Relaxed point defects in TaRu3 (P-6m2)

Each is one defect in a periodic cell, named by the atoms that it adds and removes. Nearby atoms may have rearranged, and its site needn't be the most stable one. Unless it was free, the lattice is the bulk crystal's, which may come from another functional.

One interstitial Be atom (BeRu48Ta16), relaxed in r2SCAN with the lattice free:
65
Lattice="0 0 -8.9666 -5.5332 -9.5838 0 -5.5332 9.5838 0" pbc="T T T"
Ta -6.946 2.4 -8.96
Ta -4.117 2.4 -8.96
Ta -5.531 4.85 -8.96
Ta -5.531 -9.562 -7.674
Ru -6.98 -5.51 -6.621
Ru -4.083 -5.51 -6.621
Ru -8.28 -3.258 -6.621
Ru -2.783 -3.258 -6.621
Ru -5.531 -3.173 -6.573
Ru -6.832 -0.75 -6.621
Ru -4.231 -0.75 -6.621
Ru -8.317 1.608 -6.644
Ru -5.531 1.609 -6.592
Ru -2.745 1.608 -6.644
Ru -6.923 4.02 -6.592
Ru -4.139 4.02 -6.592
Ru -5.531 6.433 -6.644
Ru -5.531 -7.531 -6.467
Ru -9.306 -0.994 -6.467
Ru -1.757 -0.994 -6.467
Ru -5.531 -9.562 -4.646
Ru -8.302 -4.772 -4.472
Ru -5.531 -4.766 -4.503
Ru -2.761 -4.772 -4.472
Ru -6.912 -2.376 -4.503
Ru -4.151 -2.376 -4.503
Ru -5.531 0.027 -4.472
Ru -8.219 0.078 -4.483
Ru -2.844 0.078 -4.483
Ru -6.912 2.419 -4.506
Ru -4.15 2.419 -4.506
Ru -9.593 2.458 -4.483
Ru -1.469 2.458 -4.483
Ru -5.531 4.811 -4.506
Ru -6.906 7.114 -4.483
Ru -4.157 7.114 -4.483
Ru -5.531 -7.879 -2.54
Ru -9.607 -0.82 -2.54
Ru -1.456 -0.82 -2.54
Ru -6.901 -5.565 -2.4
Ru -4.162 -5.565 -2.4
Ru -8.288 -3.162 -2.4
Ru -5.531 -3.173 -2.41
Ru -2.775 -3.162 -2.4
Ru -6.919 -0.791 -2.4
Ru -4.144 -0.791 -2.4
Ru -8.291 1.624 -2.368
Ru -5.531 1.635 -2.371
Ru -2.772 1.624 -2.368
Ru -6.901 4.007 -2.371
Ru -4.162 4.007 -2.371
Ru -5.531 6.403 -2.368
Be -5.531 -9.562 -1.026
Ta -6.842 -7.241 -0.066
Ta -4.221 -7.241 -0.066
Ta -9.71 -2.273 -0.066
Ta -1.353 -2.273 -0.066
Ta -8.4 -0.003 -0.066
Ta -2.663 -0.003 -0.066
Ta -8.292 -4.767 -0.045
Ta -5.531 -4.782 -0.001
Ta -2.771 -4.767 -0.045
Ta -6.925 -2.368 -0.001
Ta -4.138 -2.368 -0.001
Ta -5.531 0.015 -0.045
